Relaxed structures: R-3m RbLaS2(10-14) on I-42d CuGaS2(110)

3 cells of RbLaS2(10-14) on 3 of CuGaS2(110), with [12-3-1] along [001]; the film is strained by +4.8% and −3.9% in the plane and −0.2% along its normal. The learned potential PET-MAD placed the film on the substrate, for up to three pairs of terminations. DFT then relaxed up to 6 Å on each side of the interface, with the rest of the substrate held and the rest of the film rigid, and the same atoms of each slab alone.

The interface (36 Cu, 36 Ga, 18 La, 18 Rb and 108 S atoms), relaxed in r2SCAN+rVV10:
216
Lattice="-8.5019 6.0972 0 -2.3081 -12.1945 0 0 0 53.76" pbc="T T F"
S -5.497 -9.858 7.122
S -7.562 -3.761 7.122
S -1.125 -3.761 7.122
S -9.794 -6.788 7.446
S -3.357 -6.788 7.446
S -5.421 -0.691 7.446
Cu -3.677 -8.958 7.975
Ga -7.882 -5.724 7.967
Ga -1.444 -5.724 7.967
Cu -5.742 -2.861 7.975
Ga -3.509 0.373 7.967
Cu -7.807 3.237 7.975
Cu -8.457 -3.227 9.143
Cu -2.019 -3.227 9.143
Cu -4.084 2.871 9.143
S -6.55 -6.944 9.321
Ga -4.434 -6.103 9.319
S -8.615 -0.847 9.321
S -2.178 -0.847 9.321
Ga -6.498 -0.005 9.319
Ga -0.061 -0.005 9.319
S -2.22 -9.912 9.354
S -4.284 -3.814 9.354
S -6.349 2.283 9.354
S -5.482 -9.907 11.188
Ga -3.322 -9.134 11.198
S -3.326 -6.848 11.205
Cu -7.602 -6.102 11.183
Cu -1.165 -6.102 11.183
S -7.547 -3.81 11.188
S -1.109 -3.81 11.188
Ga -5.386 -3.036 11.198
S -5.39 -0.751 11.205
Cu -3.23 -0.005 11.183
Ga -7.451 3.061 11.198
S -7.455 5.346 11.205
S -2.279 -9.909 13.075
S -6.528 -6.858 13.072
Cu -4.373 -6.097 13.074
S -4.343 -3.812 13.075
Ga -8.624 -3.049 13.074
Ga -2.186 -3.049 13.074
S -8.592 -0.761 13.072
S -2.155 -0.761 13.072
Cu -6.437 0 13.074
Cu 0 0 13.074
S -6.408 2.285 13.075
Ga -4.251 3.049 13.074
Cu -3.34 -9.146 14.95
S -3.311 -6.861 14.948
Ga -7.591 -6.097 14.95
Ga -1.154 -6.097 14.95
Cu -5.405 -3.049 14.95
S -5.376 -0.764 14.948
Ga -3.219 0 14.95
Cu -7.47 3.049 14.95
S -7.44 5.334 14.948
S -5.495 -9.907 14.951
S -7.56 -3.809 14.951
S -1.123 -3.809 14.951
S -2.277 -9.907 16.824
S -6.53 -6.861 16.827
Ga -4.373 -6.097 16.825
S -4.341 -3.809 16.824
Cu -8.624 -3.049 16.825
Cu -2.186 -3.049 16.825
S -8.594 -0.764 16.827
S -2.157 -0.764 16.827
Ga -6.437 0 16.825
Ga 0 0 16.825
S -6.406 2.288 16.824
Cu -4.251 3.049 16.825
Ga -3.34 -9.146 18.701
S -9.746 -6.858 18.703
S -3.309 -6.858 18.703
Cu -7.591 -6.097 18.701
Cu -1.154 -6.097 18.701
S -7.562 -3.812 18.699
S -1.125 -3.812 18.699
Ga -5.405 -3.049 18.701
S -5.374 -0.761 18.703
Cu -3.219 0 18.701
S -3.189 2.285 18.699
Ga -7.47 3.049 18.701
S -2.279 -9.909 20.579
S -6.528 -6.858 20.575
Cu -4.373 -6.097 20.577
S -4.343 -3.812 20.579
Ga -8.624 -3.049 20.577
Ga -2.186 -3.049 20.577
S -8.592 -0.761 20.575
S -2.155 -0.761 20.575
Cu -6.437 0 20.577
Cu 0 0 20.577
S -6.408 2.285 20.579
Ga -4.251 3.049 20.577
S -5.495 -9.907 22.454
Cu -3.34 -9.146 22.453
S -3.311 -6.861 22.451
Ga -7.591 -6.097 22.453
Ga -1.154 -6.097 22.453
S -7.56 -3.809 22.454
S -1.123 -3.809 22.454
Cu -5.405 -3.049 22.453
S -5.376 -0.764 22.451
Ga -3.219 0 22.453
Cu -7.47 3.049 22.453
S -7.44 5.334 22.451
S -2.295 -9.911 24.308
S -6.512 -6.874 24.319
Ga -10.798 -6.093 24.317
Ga -4.363 -6.083 24.315
S -4.369 -3.793 24.321
Cu -8.646 -3.04 24.331
S -8.578 -0.757 24.334
S -2.146 -0.765 24.331
Ga -6.427 0.02 24.315
S -6.376 2.301 24.299
Cu -6.515 -9.172 24.387
Cu -2.187 -3.079 24.404
S -3.223 -6.881 26.143
Ga -3.418 -9.155 26.155
S -9.72 -6.84 26.189
Cu -7.526 -6.099 26.199
S -1.005 -3.903 26.2
S -7.672 -3.822 26.248
Ga -5.554 -3.068 26.18
S -5.345 -0.775 26.169
Ga -7.357 3.067 26.22
Cu -9.51 -0.118 26.349
Cu -3.108 -0.149 26.345
S -3.228 2.235 26.303
Ga -2.552 -2.657 27.238
Cu -4.756 -5.975 27.439
Cu -0.406 0.103 27.601
Cu -6.719 0.167 27.658
S -2.378 -9.904 28.017
S -4.347 -3.817 27.952
S -6.368 2.345 28.117
Ga -6.491 -8.95 28.185
S -6.672 -6.73 28.175
Ga -8.685 -3.105 28.212
S -8.577 -0.834 28.293
S -2.25 -0.806 28.367
S -5.591 -9.198 30.313
S -8.425 -4.004 30.319
Rb -6.629 4.692 30.577
Rb -5.22 -5.466 30.847
Rb -1.553 -3.494 30.789
La -2.795 -9.576 30.997
S -5.053 -2.185 31.102
La -7.712 -1.239 31.099
La -3.937 0.292 31.143
S -2.122 -6.803 31.316
S -1.113 -0.06 31.296
S -6.728 1.356 31.346
S -2.945 -9.402 33.911
Rb -8.135 -4.627 34.008
S -7.824 -1.291 33.991
S -4.121 0.764 33.986
La -2.118 -6.627 34.126
La -6.985 1.493 34.141
Rb -4.533 -2.603 34.209
La -5.71 -8.683 34.256
S -4.975 -5.933 34.316
S -1.298 -3.865 34.331
Rb -0.902 -0.553 34.304
S -6.156 4.274 34.31
S -5.758 -8.581 37.069
S -2.155 -6.548 37.069
S -7.053 1.581 37.069
Rb -2.529 -9.876 37.258
La -4.981 -5.812 37.258
La -1.377 -3.78 37.258
Rb -7.428 -1.747 37.258
Rb -3.824 0.286 37.258
La -6.276 4.35 37.258
S -7.804 -5.073 37.447
S -4.2 -3.041 37.447
S -0.597 -1.008 37.447
S -5.053 -5.746 40.18
S -1.449 -3.713 40.18
S -6.348 4.416 40.18
Rb -5.427 -9.074 40.369
Rb -1.823 -7.041 40.369
La -7.878 -5.009 40.369
La -4.275 -2.977 40.369
La -0.672 -0.945 40.369
Rb -6.722 1.089 40.369
S -2.199 -10.368 40.558
S -7.098 -2.238 40.558
S -3.495 -0.205 40.558
S -7.917 -4.925 43.301
S -4.313 -2.893 43.301
S -0.71 -0.86 43.301
Rb -4.699 -6.19 43.449
Rb -1.095 -4.157 43.449
Rb -5.994 3.972 43.449
La -2.221 -10.299 43.484
La -7.119 -2.17 43.484
La -3.516 -0.137 43.484
S -5.05 -9.528 43.582
S -1.447 -7.496 43.582
S -6.346 0.634 43.582
S -2.331 -10.112 46.352
La -5.164 -9.342 46.379
La -1.561 -7.309 46.379
S -7.23 -1.983 46.352
S -3.626 0.05 46.352
La -6.46 0.82 46.379
Rb -7.572 -5.365 46.649
Rb -3.969 -3.332 46.649
Rb -0.365 -1.3 46.649
S -4.297 -6.693 46.664
S -9.196 1.437 46.664
S -5.593 3.469 46.664

The strained slab of R-3m RbLaS2(10-14) alone (18 La, 18 Rb and 36 S atoms), relaxed in r2SCAN+rVV10:
72
Lattice="-8.5019 6.0972 0 -2.3081 -12.1945 0 0 0 28.8" pbc="T T F"
Rb -5.269 -5.46 6.537
S -8.539 -4.134 6.534
Rb -1.666 -3.427 6.537
S -4.936 -2.102 6.534
S -1.333 -0.069 6.534
Rb -6.564 4.702 6.537
La -2.779 -9.602 6.823
S -5.605 -8.837 6.84
S -2.002 -6.804 6.84
La -7.678 -1.472 6.823
La -4.074 0.56 6.823
S -6.901 1.326 6.84
S -2.894 -9.418 9.619
S -7.792 -1.288 9.619
S -4.189 0.744 9.619
La -5.723 -8.649 9.727
La -2.12 -6.616 9.727
La -7.018 1.514 9.727
Rb -8.141 -4.63 9.762
Rb -4.538 -2.597 9.762
Rb -0.935 -0.565 9.762
S -4.924 -5.892 9.909
S -1.321 -3.859 9.909
S -6.22 4.27 9.909
S -5.751 -8.579 12.657
S -2.148 -6.547 12.657
S -7.047 1.583 12.657
Rb -2.522 -9.875 12.846
La -4.974 -5.811 12.846
La -1.371 -3.778 12.846
Rb -7.421 -1.745 12.846
Rb -3.817 0.287 12.846
La -6.269 4.351 12.846
S -7.797 -5.071 13.035
S -4.194 -3.039 13.035
S -0.59 -1.007 13.035
S -5.046 -5.744 15.768
S -1.442 -3.712 15.768
S -6.341 4.418 15.768
Rb -5.42 -9.072 15.957
Rb -1.817 -7.04 15.957
La -7.872 -5.008 15.957
La -4.268 -2.976 15.957
La -0.665 -0.943 15.957
Rb -6.715 1.09 15.957
S -2.193 -10.366 16.146
S -7.091 -2.236 16.146
S -3.488 -0.204 16.146
S -7.91 -4.924 18.888
S -4.307 -2.891 18.888
S -0.703 -0.859 18.888
Rb -4.692 -6.188 19.037
Rb -1.089 -4.156 19.037
Rb -5.987 3.974 19.037
La -2.214 -10.298 19.072
La -7.113 -2.168 19.072
La -3.509 -0.136 19.072
S -5.044 -9.527 19.169
S -1.44 -7.494 19.169
S -6.339 0.636 19.169
S -2.324 -10.111 21.94
S -7.223 -1.981 21.94
S -3.619 0.051 21.94
La -5.158 -9.34 21.967
La -1.554 -7.308 21.967
La -6.453 0.822 21.967
Rb -7.565 -5.363 22.237
Rb -3.962 -3.331 22.237
Rb -0.359 -1.298 22.237
S -4.291 -6.691 22.252
S -9.189 1.438 22.252
S -5.586 3.471 22.252
